Crystal record: Mn6AlGaN2 (Fm-3m)

Mn6AlGaN2 was derived from Sc3GaN (Pm-3m; itself a constructed crystal) by replacing 50% of the Ga by Al in an ordered pattern, then replacing Sc by Mn.

The geometry is from r2SCAN (our DFT code, 500 eV cutoff) under symmetry constraints. Values from the hybrid HSE06 (our DFT code) and PBEsol (our DFT code) follow a separate relaxation.

Computing times, on virtual CPUs of a shared AMD EPYC server
Method | k-points | One run
r2SCAN (our DFT code) | 7×7×7 | 60 s on 1 CPU
PBEsol (our DFT code) | 7×7×7 | 39 s on 1 CPU
r2SCAN (our DFT code, second run) | 7×7×7 | 42 s on 1 CPU
rMS-RPBEl (VASP) | 7×7×7 | not given
HSE06 (our DFT code) | 7×7×7 | 37 s on 16 CPUs
PBEsol+DMFT (w2dynamics) | 12×12×12 | not given
One run is the wall time to compute the 10-atom cell from scratch, at fixed geometry with those k-points, plus any analysis of its bands, orbitals and charges, which differs between methods. DMFT's k-points and times are for primitive cells, which can have fewer atoms, and one run covers its bands and all the iterations of its loop.

r2SCAN tends to overstate a metal's moments. The formation energy's elemental references include antiferromagnetic fcc Mn. HSE06 tends to make a metal's bands too wide and its moments too large, so a GGA is often nearer to measurement. The density of states is a broadened average over interpolated bands, and can be 20% or more from the value at the Fermi level itself. Bulk Mn6AlGaN2 was computed with parallel spins. At its relaxed geometry under PBEsol, the lower of two antiparallel starts ends within 15 meV per magnetic atom, so the true order is left open. That test may not hold for r2SCAN, which finds much larger moments.

Cubic, Fm-3m (No. 225), with a = 7.877 Å
N 8c (1/4, 1/4, 1/4)
Mn 24d (0, 1/4, 1/4)
Al 4a (0, 0, 0)
Ga 4b (0, 0, 1/2)

Property | r2SCAN | HSE06 | PBEsol
Formation energy (eV/atom) | −0.375 | n/a | −0.452
Spin moment per atom (μB) | 1.90 | 2.39 | 0.57
Volume per atom (Å³) | 12.22 | n/a | 10.31
Bulk modulus (GPa) | n/a | n/a | 261
Density of states at E_F (states/eV per atom) | 0.58 | 0.38 | 0.65
Shear modulus (GPa) | n/a | n/a | 156

It has no band gap in r2SCAN, and the states at the Fermi level are mainly Mn d. It has none in HSE06 either. The machine-learned potential PET-OMat-S disagrees on the shear modulus, giving 80 GPa. rVV10+SOC in the program VASP disagrees on the density of states at E_F, giving 1.00 states/eV per atom. Dynamical mean-field theory (PBEsol+DMFT in w2dynamics; U = 6.8 eV and J = 0.76 eV on Mn d; a static U of 6 eV on N p) describes the paramagnet at 600 K. Such results depend on U and J, and some true Mott insulators stay metals. The paramagnet is a bad metal, in which d electrons of Mn scatter too strongly to form quasiparticles, so it has no mass enhancement. It has unscreened d moments of up to 2.6 μB.

At 0 K, r2SCAN finds no imaginary vibration at the zone centre.